Relaxed structures from a DFT study of the ligand transfer O* + NbCl5 → O-NbCl4* + Cl*, which hands Cl to a top Zn atom (originally bonded to 3 O) on bare wurtzite ZnO(10-10)

They can include metastable forms and reference structures, such as a clean host or a free molecule. Learned potentials proposed many of the starting structures, and made any amorphous part.

A slab (Cl5NbO64Zn64), relaxed in r2SCAN+rVV10 with the first 64 atoms held:
134
Lattice="12.232 0 0 -5.4269 10.9622 0 0 0 27.5" pbc="T T F"
O 2.527 0.332 6
O 8.643 0.332 6
O 4.228 3.072 6
O 10.344 3.072 6
O -0.187 5.813 6
O 5.929 5.813 6
O 1.514 8.554 6
O 7.63 8.554 6
Zn 0.992 1.289 6.344
Zn 7.108 1.289 6.344
Zn 2.693 4.03 6.344
Zn 8.809 4.03 6.344
Zn -1.722 6.77 6.344
Zn 4.394 6.77 6.344
Zn -0.02 9.511 6.344
Zn 6.096 9.511 6.344
Zn 3.892 1.382 6.815
Zn 10.008 1.382 6.815
Zn -0.522 4.123 6.815
Zn 5.593 4.123 6.815
Zn 1.179 6.863 6.815
Zn 7.295 6.863 6.815
Zn -3.236 9.604 6.815
Zn 2.88 9.604 6.815
O 5.562 0.35 6.964
O 11.678 0.35 6.964
O 1.147 3.091 6.964
O 7.263 3.091 6.964
O 2.848 5.832 6.964
O 8.964 5.832 6.964
O -1.566 8.572 6.964
O 4.55 8.572 6.964
O 3.349 1.715 8.765
O 9.465 1.715 8.765
O -1.066 4.455 8.765
O 5.05 4.455 8.765
O 0.635 7.196 8.765
O 6.751 7.196 8.765
O -3.779 9.936 8.765
O 2.336 9.936 8.765
Zn 6.102 0.01 8.878
Zn 12.218 0.01 8.878
Zn 1.687 2.75 8.878
Zn 7.803 2.75 8.878
Zn 3.389 5.491 8.878
Zn 9.505 5.491 8.878
Zn -1.026 8.231 8.878
Zn 5.09 8.231 8.878
Zn 3.021 0.02 9.675
Zn 9.136 0.02 9.675
Zn 4.722 2.76 9.675
Zn 10.838 2.76 9.675
Zn 0.307 5.501 9.675
Zn 6.423 5.501 9.675
Zn 2.008 8.242 9.675
Zn 8.124 8.242 9.675
O 0.285 1.722 9.758
O 6.401 1.722 9.758
O 1.986 4.463 9.758
O 8.102 4.463 9.758
O -2.428 7.203 9.758
O 3.688 7.203 9.758
O -0.727 9.944 9.758
O 5.389 9.944 9.758
O 2.529 0.3 11.577
O 8.6 0.382 11.565
Zn 0.864 1.359 11.604
O 4.252 3.076 11.581
O 10.333 3.108 11.561
Zn 2.568 4.124 11.631
Zn 8.637 4.088 11.592
O -0.216 5.793 11.56
O 5.903 5.836 11.562
Zn -1.838 6.888 11.591
Zn 4.21 6.853 11.62
O 1.443 8.553 11.571
O 7.584 8.582 11.55
Zn 5.911 9.619 11.624
Zn 6.918 1.421 11.671
Zn -0.234 9.604 11.675
O 8.921 5.861 12.403
Zn 2.813 9.636 12.437
O 11.648 0.376 12.475
Zn 3.894 1.371 12.48
Zn 9.987 1.43 12.485
O 1.23 3.028 12.52
Zn -0.417 4.051 12.463
Zn 5.637 4.138 12.481
O 2.843 5.826 12.536
Zn 1.154 6.829 12.496
Zn 7.259 6.909 12.495
O 4.487 8.594 12.47
Zn -3.256 9.554 12.501
O 5.575 0.334 12.591
O -1.59 8.515 12.633
O 7.321 3.107 12.65
Zn -2.588 5.37 14.054
Zn 0.016 0.191 14.34
O -0.988 4.39 14.317
O 6.711 7.218 14.349
Zn 4.944 8.158 14.337
O 3.357 1.698 14.392
O 9.514 1.693 14.413
O 5.077 4.471 14.362
O 0.549 7.157 14.366
O 2.399 9.95 14.405
O -3.798 9.968 14.354
Zn 1.669 2.766 14.503
Zn 3.35 5.481 14.483
Zn 6.121 0.019 14.557
Zn 7.869 2.759 14.595
Zn -1.119 8.171 14.582
Zn 4.874 2.678 15.006
Zn 2.058 8.136 14.984
Zn 4.019 10.82 14.977
Zn -2.25 10.854 15.024
Zn 6.396 5.539 15.235
O 5.613 9.815 15.181
O 0.302 1.741 15.329
O 6.445 1.752 15.33
O 2.009 4.445 15.282
Zn 0.409 5.41 15.332
O 3.633 7.199 15.281
O -0.701 9.877 15.31
Zn -1.283 2.732 15.37
O 8.282 4.683 15.351
O -2.478 6.857 15.42
Zn 7.404 8.701 15.418
Nb 9.123 5.784 16.828
Cl 9.86 3.362 17.291
Cl -0.563 6.016 17.307
Cl -3.928 8.267 17.398
Cl 6.61 5.517 17.473
Cl 9.213 5.846 19.178

A slab (Cl5NbO64Zn64), relaxed in r2SCAN+rVV10 with the first 64 atoms held:
134
Lattice="12.232 0 0 -5.4269 10.9622 0 0 0 27.5" pbc="T T F"
O 2.527 0.332 6
O 8.643 0.332 6
O 4.228 3.072 6
O 10.344 3.072 6
O -0.187 5.813 6
O 5.929 5.813 6
O 1.514 8.554 6
O 7.63 8.554 6
Zn 0.992 1.289 6.344
Zn 7.108 1.289 6.344
Zn 2.693 4.03 6.344
Zn 8.809 4.03 6.344
Zn -1.722 6.77 6.344
Zn 4.394 6.77 6.344
Zn -0.02 9.511 6.344
Zn 6.096 9.511 6.344
Zn 3.892 1.382 6.815
Zn 10.008 1.382 6.815
Zn -0.522 4.123 6.815
Zn 5.593 4.123 6.815
Zn 1.179 6.863 6.815
Zn 7.295 6.863 6.815
Zn -3.236 9.604 6.815
Zn 2.88 9.604 6.815
O 5.562 0.35 6.964
O 11.678 0.35 6.964
O 1.147 3.091 6.964
O 7.263 3.091 6.964
O 2.848 5.832 6.964
O 8.964 5.832 6.964
O -1.566 8.572 6.964
O 4.55 8.572 6.964
O 3.349 1.715 8.765
O 9.465 1.715 8.765
O -1.066 4.455 8.765
O 5.05 4.455 8.765
O 0.635 7.196 8.765
O 6.751 7.196 8.765
O -3.779 9.936 8.765
O 2.336 9.936 8.765
Zn 6.102 0.01 8.878
Zn 12.218 0.01 8.878
Zn 1.687 2.75 8.878
Zn 7.803 2.75 8.878
Zn 3.389 5.491 8.878
Zn 9.505 5.491 8.878
Zn -1.026 8.231 8.878
Zn 5.09 8.231 8.878
Zn 3.021 0.02 9.675
Zn 9.136 0.02 9.675
Zn 4.722 2.76 9.675
Zn 10.838 2.76 9.675
Zn 0.307 5.501 9.675
Zn 6.423 5.501 9.675
Zn 2.008 8.242 9.675
Zn 8.124 8.242 9.675
O 0.285 1.722 9.758
O 6.401 1.722 9.758
O 1.986 4.463 9.758
O 8.102 4.463 9.758
O -2.428 7.203 9.758
O 3.688 7.203 9.758
O -0.727 9.944 9.758
O 5.389 9.944 9.758
O 7.583 8.581 11.525
O 2.52 0.336 11.551
O 8.596 0.373 11.566
Zn 0.833 1.362 11.631
O 4.226 3.039 11.6
O 10.319 3.116 11.562
Zn 2.549 4.095 11.627
Zn 8.632 4.104 11.604
O -0.213 5.788 11.569
O 5.908 5.831 11.575
Zn -1.845 6.855 11.584
Zn 4.222 6.873 11.629
O 1.472 8.55 11.575
Zn -0.177 9.64 11.628
Zn 5.914 9.63 11.636
Zn 6.916 1.416 11.665
Zn -3.235 9.583 12.433
O 11.651 0.365 12.514
Zn 10.005 1.414 12.474
O 1.185 3.051 12.53
Zn -0.467 4.067 12.502
Zn 5.594 4.128 12.474
O 2.862 5.805 12.515
O 8.917 5.875 12.465
Zn 1.189 6.81 12.461
Zn 7.242 6.938 12.486
O -1.555 8.524 12.543
O 4.527 8.577 12.525
Zn 2.857 9.623 12.453
O 5.566 0.345 12.59
Zn 3.856 1.338 12.561
O 7.287 3.12 12.617
Zn 9.522 5.456 14.176
O -3.783 9.889 14.238
Zn -0.831 8.426 14.34
Zn 0.012 0.033 14.438
O 9.441 1.751 14.363
O 5.078 4.437 14.388
O -1.1 4.459 14.355
O 0.614 7.167 14.36
O 6.828 7.243 14.391
Zn 5.085 8.239 14.445
O 2.313 9.945 14.384
O 3.3 1.609 14.476
Zn 1.653 2.732 14.498
Zn 7.778 2.743 14.538
Zn 3.351 5.461 14.454
Zn 6.067 0.059 14.569
Zn 4.79 2.64 15.033
Zn 2.189 8.117 14.964
Zn 3.894 10.895 14.962
O 1.985 4.441 15.24
Zn 6.365 5.557 15.208
O 3.74 7.156 15.248
O 5.437 9.923 15.248
O 0.258 1.716 15.257
Zn -1.314 2.697 15.281
Zn 0.392 5.41 15.291
O -0.749 9.96 15.342
O 6.397 1.769 15.368
O 8.196 4.55 15.436
Zn 7.97 8.428 15.437
Zn -2.452 10.815 15.378
O -2.853 6.848 15.772
Nb 9.11 5.475 16.952
Cl -3.633 9.752 17.185
Cl -0.613 5.847 17.302
Cl 9.867 3.154 17.359
Cl 6.683 6.053 17.413
Cl 9.115 5.956 19.217

A slab (Cl5NbO64Zn64), relaxed in r2SCAN+rVV10 with the first 64 atoms held:
134
Lattice="12.232 0 0 -5.4269 10.9622 0 0 0 27.5" pbc="T T F"
O 2.527 0.332 6
O 8.643 0.332 6
O 4.228 3.072 6
O 10.344 3.072 6
O -0.187 5.813 6
O 5.929 5.813 6
O 1.514 8.554 6
O 7.63 8.554 6
Zn 0.992 1.289 6.344
Zn 7.108 1.289 6.344
Zn 2.693 4.03 6.344
Zn 8.809 4.03 6.344
Zn -1.722 6.77 6.344
Zn 4.394 6.77 6.344
Zn -0.02 9.511 6.344
Zn 6.096 9.511 6.344
Zn 3.892 1.382 6.815
Zn 10.008 1.382 6.815
Zn -0.522 4.123 6.815
Zn 5.593 4.123 6.815
Zn 1.179 6.863 6.815
Zn 7.295 6.863 6.815
Zn -3.236 9.604 6.815
Zn 2.88 9.604 6.815
O 5.562 0.35 6.964
O 11.678 0.35 6.964
O 1.147 3.091 6.964
O 7.263 3.091 6.964
O 2.848 5.832 6.964
O 8.964 5.832 6.964
O -1.566 8.572 6.964
O 4.55 8.572 6.964
O 3.349 1.715 8.765
O 9.465 1.715 8.765
O -1.066 4.455 8.765
O 5.05 4.455 8.765
O 0.635 7.196 8.765
O 6.751 7.196 8.765
O -3.779 9.936 8.765
O 2.336 9.936 8.765
Zn 6.102 0.01 8.878
Zn 12.218 0.01 8.878
Zn 1.687 2.75 8.878
Zn 7.803 2.75 8.878
Zn 3.389 5.491 8.878
Zn 9.505 5.491 8.878
Zn -1.026 8.231 8.878
Zn 5.09 8.231 8.878
Zn 3.021 0.02 9.675
Zn 9.136 0.02 9.675
Zn 4.722 2.76 9.675
Zn 10.838 2.76 9.675
Zn 0.307 5.501 9.675
Zn 6.423 5.501 9.675
Zn 2.008 8.242 9.675
Zn 8.124 8.242 9.675
O 0.285 1.722 9.758
O 6.401 1.722 9.758
O 1.986 4.463 9.758
O 8.102 4.463 9.758
O -2.428 7.203 9.758
O 3.688 7.203 9.758
O -0.727 9.944 9.758
O 5.389 9.944 9.758
O 5.881 5.854 11.523
O 2.545 0.302 11.61
O 8.622 0.381 11.563
Zn 0.864 1.359 11.632
Zn 6.928 1.361 11.596
O 10.321 3.039 11.569
O 4.211 3.092 11.578
Zn 2.516 4.119 11.619
Zn 8.698 4.125 11.579
O -0.245 5.806 11.576
Zn 4.212 6.891 11.626
O 7.637 8.55 11.554
O 1.461 8.602 11.562
Zn 5.963 9.583 11.61
Zn -1.913 6.874 11.66
Zn -0.225 9.64 11.668
O 7.21 3.136 12.426
Zn 1.123 6.896 12.447
O 11.744 0.292 12.536
Zn 10.095 1.307 12.488
Zn 3.918 1.388 12.489
O 1.158 3.071 12.527
Zn -0.527 4.076 12.48
Zn 5.551 4.209 12.488
O 2.799 5.85 12.482
Zn 7.302 6.83 12.452
O 4.5 8.614 12.465
Zn 2.845 9.656 12.476
O 5.612 0.37 12.641
O 8.96 5.76 12.595
O -1.553 8.552 12.595
Zn -3.259 9.554 12.566
Zn 7.886 2.69 14.094
O 6.725 7.231 14.226
O 9.48 1.688 14.345
Zn 5.135 8.39 14.326
O 3.422 1.721 14.407
O -1.139 4.405 14.367
O 5.095 4.536 14.37
Zn 3.296 5.434 14.356
O 0.674 7.217 14.405
O 2.359 9.92 14.406
Zn 1.686 2.735 14.466
Zn -2.732 5.522 14.491
O -3.79 9.82 14.485
Zn 6.796 10.936 14.51
Zn -1.052 8.251 14.573
Zn 0.699 10.948 14.567
Zn 0.388 5.396 14.969
Zn 2.303 8.082 14.975
Zn -2.309 10.876 15.028
O 0.351 1.675 15.244
Zn 4.759 2.82 15.192
O 3.892 7.096 15.191
Zn -1.247 2.636 15.27
O 1.962 4.454 15.257
O -2.428 7.162 15.321
O 5.375 9.968 15.302
Zn 3.796 10.941 15.331
O 6.582 1.871 15.408
Zn 8.115 8.035 15.364
O -0.711 9.981 15.351
Zn 5.787 6.012 15.461
O 7.987 4.126 15.633
Nb 7.569 2.86 16.869
Cl 6.888 6.983 17.182
Cl 10.08 3.053 17.32
Cl 5.141 3.483 17.346
Cl 8.17 0.498 17.382
Cl 7.582 3.508 19.095

A slab (Cl5NbO64Zn64), relaxed in r2SCAN+rVV10 with the first 64 atoms held:
134
Lattice="12.232 0 0 -5.4269 10.9622 0 0 0 27.5" pbc="T T F"
O 2.527 0.332 6
O 8.643 0.332 6
O 4.228 3.072 6
O 10.344 3.072 6
O -0.187 5.813 6
O 5.929 5.813 6
O 1.514 8.554 6
O 7.63 8.554 6
Zn 0.992 1.289 6.344
Zn 7.108 1.289 6.344
Zn 2.693 4.03 6.344
Zn 8.809 4.03 6.344
Zn -1.722 6.77 6.344
Zn 4.394 6.77 6.344
Zn -0.02 9.511 6.344
Zn 6.096 9.511 6.344
Zn 3.892 1.382 6.815
Zn 10.008 1.382 6.815
Zn -0.522 4.123 6.815
Zn 5.593 4.123 6.815
Zn 1.179 6.863 6.815
Zn 7.295 6.863 6.815
Zn -3.236 9.604 6.815
Zn 2.88 9.604 6.815
O 5.562 0.35 6.964
O 11.678 0.35 6.964
O 1.147 3.091 6.964
O 7.263 3.091 6.964
O 2.848 5.832 6.964
O 8.964 5.832 6.964
O -1.566 8.572 6.964
O 4.55 8.572 6.964
O 3.349 1.715 8.765
O 9.465 1.715 8.765
O -1.066 4.455 8.765
O 5.05 4.455 8.765
O 0.635 7.196 8.765
O 6.751 7.196 8.765
O -3.779 9.936 8.765
O 2.336 9.936 8.765
Zn 6.102 0.01 8.878
Zn 12.218 0.01 8.878
Zn 1.687 2.75 8.878
Zn 7.803 2.75 8.878
Zn 3.389 5.491 8.878
Zn 9.505 5.491 8.878
Zn -1.026 8.231 8.878
Zn 5.09 8.231 8.878
Zn 3.021 0.02 9.675
Zn 9.136 0.02 9.675
Zn 4.722 2.76 9.675
Zn 10.838 2.76 9.675
Zn 0.307 5.501 9.675
Zn 6.423 5.501 9.675
Zn 2.008 8.242 9.675
Zn 8.124 8.242 9.675
O 0.285 1.722 9.758
O 6.401 1.722 9.758
O 1.986 4.463 9.758
O 8.102 4.463 9.758
O -2.428 7.203 9.758
O 3.688 7.203 9.758
O -0.727 9.944 9.758
O 5.389 9.944 9.758
O 5.877 5.857 11.544
O 7.623 8.584 11.542
O 2.471 0.311 11.578
O 8.601 0.371 11.557
Zn 0.827 1.382 11.608
Zn 6.919 1.402 11.619
O 4.187 3.106 11.592
O 10.329 3.065 11.568
Zn 8.665 4.129 11.608
O -0.161 5.799 11.578
Zn -1.839 6.852 11.622
Zn 4.202 6.886 11.648
O 1.532 8.569 11.58
Zn -0.165 9.584 11.606
Zn 5.935 9.555 11.603
Zn 2.497 4.133 11.666
O 7.206 3.136 12.445
Zn 7.347 6.842 12.415
O 11.627 0.335 12.501
O 5.505 0.365 12.456
Zn 3.823 1.391 12.475
Zn 9.958 1.39 12.522
Zn -0.518 4.092 12.479
Zn 5.545 4.206 12.52
O 9.006 5.813 12.494
Zn 1.207 6.864 12.49
O -1.508 8.539 12.526
Zn -3.181 9.529 12.504
Zn 2.892 9.658 12.503
O 1.149 3.025 12.623
O 2.877 5.808 12.616
O 4.548 8.602 12.6
O 6.772 7.218 14.214
Zn -5.313 10.91 14.192
Zn 7.768 2.949 14.301
O -1.045 4.495 14.348
Zn 0.492 10.894 14.316
O 3.37 1.694 14.425
O 9.441 1.765 14.373
Zn -2.742 5.593 14.449
O 0.639 7.226 14.385
Zn 5.075 8.001 14.413
O -3.758 9.841 14.377
O 2.293 9.991 14.361
O 5.161 4.472 14.506
Zn -1.075 8.254 14.504
Zn 1.681 2.72 14.553
Zn 3.419 5.444 14.593
Zn 4.964 2.622 14.986
Zn 0.482 5.436 15.016
Zn 2.152 8.217 15.021
O 6.572 1.615 15.15
Zn 10.668 2.926 15.277
O 1.989 4.41 15.347
O 8.181 4.477 15.268
O -2.432 7.238 15.288
O 3.671 7.212 15.34
O -0.739 9.937 15.327
Zn -2.353 10.877 15.308
Zn 8.32 0.545 15.415
O 0.137 1.604 15.379
Zn 6.635 5.575 15.398
Zn 8.131 8.109 15.382
O 5.974 10.119 15.857
Nb 11.714 0.545 16.934
Cl 6.884 7.107 17.14
Cl 1.958 0.343 17.293
Cl 9.161 0.214 17.431
Cl -1.286 2.899 17.549
Cl 6.389 10.853 19.154

A slab (Cl5NbO64Zn64), relaxed in r2SCAN+rVV10 with the first 64 atoms held:
134
Lattice="12.232 0 0 -5.4269 10.9622 0 0 0 27.5" pbc="T T F"
O 2.527 0.332 6
O 8.643 0.332 6
O 4.228 3.072 6
O 10.344 3.072 6
O -0.187 5.813 6
O 5.929 5.813 6
O 1.514 8.554 6
O 7.63 8.554 6
Zn 0.992 1.289 6.344
Zn 7.108 1.289 6.344
Zn 2.693 4.03 6.344
Zn 8.809 4.03 6.344
Zn -1.722 6.77 6.344
Zn 4.394 6.77 6.344
Zn -0.02 9.511 6.344
Zn 6.096 9.511 6.344
Zn 3.892 1.382 6.815
Zn 10.008 1.382 6.815
Zn -0.522 4.123 6.815
Zn 5.593 4.123 6.815
Zn 1.179 6.863 6.815
Zn 7.295 6.863 6.815
Zn -3.236 9.604 6.815
Zn 2.88 9.604 6.815
O 5.562 0.35 6.964
O 11.678 0.35 6.964
O 1.147 3.091 6.964
O 7.263 3.091 6.964
O 2.848 5.832 6.964
O 8.964 5.832 6.964
O -1.566 8.572 6.964
O 4.55 8.572 6.964
O 3.349 1.715 8.765
O 9.465 1.715 8.765
O -1.066 4.455 8.765
O 5.05 4.455 8.765
O 0.635 7.196 8.765
O 6.751 7.196 8.765
O -3.779 9.936 8.765
O 2.336 9.936 8.765
Zn 6.102 0.01 8.878
Zn 12.218 0.01 8.878
Zn 1.687 2.75 8.878
Zn 7.803 2.75 8.878
Zn 3.389 5.491 8.878
Zn 9.505 5.491 8.878
Zn -1.026 8.231 8.878
Zn 5.09 8.231 8.878
Zn 3.021 0.02 9.675
Zn 9.136 0.02 9.675
Zn 4.722 2.76 9.675
Zn 10.838 2.76 9.675
Zn 0.307 5.501 9.675
Zn 6.423 5.501 9.675
Zn 2.008 8.242 9.675
Zn 8.124 8.242 9.675
O 0.285 1.722 9.758
O 6.401 1.722 9.758
O 1.986 4.463 9.758
O 8.102 4.463 9.758
O -2.428 7.203 9.758
O 3.688 7.203 9.758
O -0.727 9.944 9.758
O 5.389 9.944 9.758
O 2.467 0.353 11.523
O 8.586 0.324 11.563
Zn 0.797 1.389 11.626
Zn 6.957 1.407 11.598
O 4.2 3.075 11.578
O 10.274 3.094 11.562
Zn 2.53 4.139 11.619
O 5.961 5.806 11.61
O -0.21 5.862 11.576
Zn 4.269 6.844 11.632
O 7.633 8.544 11.554
O 1.53 8.583 11.569
Zn -0.161 9.559 11.58
Zn 5.964 9.588 11.611
Zn 8.596 4.144 11.668
Zn -1.908 6.881 11.657
O 5.492 0.366 12.429
Zn -0.579 4.152 12.448
O 11.613 0.366 12.465
Zn 3.794 1.378 12.488
Zn 9.944 1.385 12.476
O 1.104 3.117 12.483
Zn 5.598 4.094 12.489
O 2.865 5.821 12.527
Zn 1.216 6.883 12.479
O 4.622 8.529 12.536
Zn -3.207 9.608 12.45
Zn 2.979 9.557 12.49
O 7.261 3.028 12.641
O 8.981 5.817 12.596
Zn 7.326 6.902 12.567
O -1.513 8.595 12.59
Zn 0.755 10.925 14.104
O -3.817 9.947 14.226
O 2.363 9.94 14.345
Zn 6.67 10.858 14.327
O 3.301 1.643 14.37
O 9.491 1.706 14.406
Zn 1.698 2.854 14.357
O -1.065 4.412 14.406
O 5.079 4.396 14.406
O 0.648 7.282 14.366
Zn 3.4 5.501 14.466
O 6.85 7.262 14.486
Zn -1.067 8.195 14.475
Zn 5.118 8.241 14.51
Zn 7.832 2.736 14.567
Zn 9.473 5.498 14.574
Zn -1.116 2.567 14.975
Zn 0.443 5.473 14.969
Zn 6.566 5.466 15.029
O 0.474 1.583 15.191
Zn 4.687 2.712 15.192
O 3.75 7.168 15.245
O 1.987 4.484 15.258
O -2.4 7.215 15.325
Zn 2.179 8.173 15.275
O 5.358 9.945 15.299
Zn 3.785 10.927 15.33
O 6.348 1.503 15.41
O 8.075 4.428 15.354
Zn -3.929 8.347 15.367
Zn 2.292 0.364 15.462
O -0.489 10.22 15.646
Nb 5.896 0.185 16.877
Cl -3.532 9.911 17.183
Cl 4.262 2.085 17.349
Cl 1.397 8.802 17.321
Cl 8.285 0.678 17.381
Cl -0.095 10.855 19.107

A slab (Cl5NbO64Zn64), relaxed in r2SCAN+rVV10 with the first 64 atoms held:
134
Lattice="12.232 0 0 -5.4269 10.9622 0 0 0 27.5" pbc="T T F"
O 2.527 0.332 6
O 8.643 0.332 6
O 4.228 3.072 6
O 10.344 3.072 6
O -0.187 5.813 6
O 5.929 5.813 6
O 1.514 8.554 6
O 7.63 8.554 6
Zn 0.992 1.289 6.344
Zn 7.108 1.289 6.344
Zn 2.693 4.03 6.344
Zn 8.809 4.03 6.344
Zn -1.722 6.77 6.344
Zn 4.394 6.77 6.344
Zn -0.02 9.511 6.344
Zn 6.096 9.511 6.344
Zn 3.892 1.382 6.815
Zn 10.008 1.382 6.815
Zn -0.522 4.123 6.815
Zn 5.593 4.123 6.815
Zn 1.179 6.863 6.815
Zn 7.295 6.863 6.815
Zn -3.236 9.604 6.815
Zn 2.88 9.604 6.815
O 5.562 0.35 6.964
O 11.678 0.35 6.964
O 1.147 3.091 6.964
O 7.263 3.091 6.964
O 2.848 5.832 6.964
O 8.964 5.832 6.964
O -1.566 8.572 6.964
O 4.55 8.572 6.964
O 3.349 1.715 8.765
O 9.465 1.715 8.765
O -1.066 4.455 8.765
O 5.05 4.455 8.765
O 0.635 7.196 8.765
O 6.751 7.196 8.765
O -3.779 9.936 8.765
O 2.336 9.936 8.765
Zn 6.102 0.01 8.878
Zn 12.218 0.01 8.878
Zn 1.687 2.75 8.878
Zn 7.803 2.75 8.878
Zn 3.389 5.491 8.878
Zn 9.505 5.491 8.878
Zn -1.026 8.231 8.878
Zn 5.09 8.231 8.878
Zn 3.021 0.02 9.675
Zn 9.136 0.02 9.675
Zn 4.722 2.76 9.675
Zn 10.838 2.76 9.675
Zn 0.307 5.501 9.675
Zn 6.423 5.501 9.675
Zn 2.008 8.242 9.675
Zn 8.124 8.242 9.675
O 0.285 1.722 9.758
O 6.401 1.722 9.758
O 1.986 4.463 9.758
O 8.102 4.463 9.758
O -2.428 7.203 9.758
O 3.688 7.203 9.758
O -0.727 9.944 9.758
O 5.389 9.944 9.758
O 5.877 5.856 11.544
O 7.623 8.584 11.542
O 2.471 0.311 11.579
O 8.602 0.371 11.557
Zn 0.826 1.382 11.608
Zn 6.919 1.402 11.619
O 4.188 3.105 11.592
O 10.329 3.064 11.568
Zn 8.665 4.129 11.608
O -0.161 5.798 11.577
Zn -1.84 6.853 11.621
Zn 4.201 6.885 11.646
O 1.532 8.568 11.58
Zn -0.165 9.583 11.607
Zn 5.935 9.555 11.603
Zn 2.498 4.132 11.665
O 7.206 3.135 12.445
Zn 7.347 6.842 12.414
O 11.627 0.334 12.503
O 5.505 0.365 12.456
Zn 3.824 1.391 12.475
Zn 9.958 1.39 12.522
Zn -0.517 4.091 12.479
Zn 5.546 4.205 12.52
O 9.006 5.813 12.494
Zn 1.206 6.865 12.489
O -1.508 8.539 12.527
Zn -3.182 9.531 12.505
Zn 2.892 9.659 12.503
O 1.149 3.024 12.623
O 2.877 5.808 12.615
O 4.547 8.602 12.598
O 6.772 7.218 14.213
Zn -5.314 10.912 14.195
Zn 7.768 2.949 14.301
O -1.046 4.495 14.347
Zn 0.492 10.894 14.317
O 3.371 1.694 14.423
O 9.441 1.765 14.373
Zn -2.743 5.594 14.45
O 0.638 7.226 14.384
Zn 5.072 7.992 14.407
O -3.758 9.843 14.379
O 2.294 9.992 14.362
O 5.162 4.472 14.506
Zn -1.075 8.254 14.505
Zn 1.681 2.72 14.553
Zn 3.418 5.442 14.593
Zn 4.964 2.622 14.986
Zn 0.482 5.434 15.015
Zn 2.15 8.218 15.019
O 6.573 1.615 15.151
Zn 10.668 2.926 15.278
O 1.989 4.409 15.348
O 8.181 4.477 15.269
O -2.435 7.239 15.288
O 3.668 7.21 15.339
O -0.739 9.938 15.327
Zn -2.353 10.878 15.308
Zn 8.322 0.546 15.416
O 0.137 1.609 15.378
Zn 6.636 5.574 15.398
Zn 8.129 8.111 15.383
O 5.983 10.124 15.868
Nb 11.721 0.554 16.939
Cl 6.882 7.107 17.14
Cl 1.965 0.357 17.295
Cl 9.166 0.222 17.433
Cl -1.282 2.909 17.549
Cl 6.397 10.866 19.16
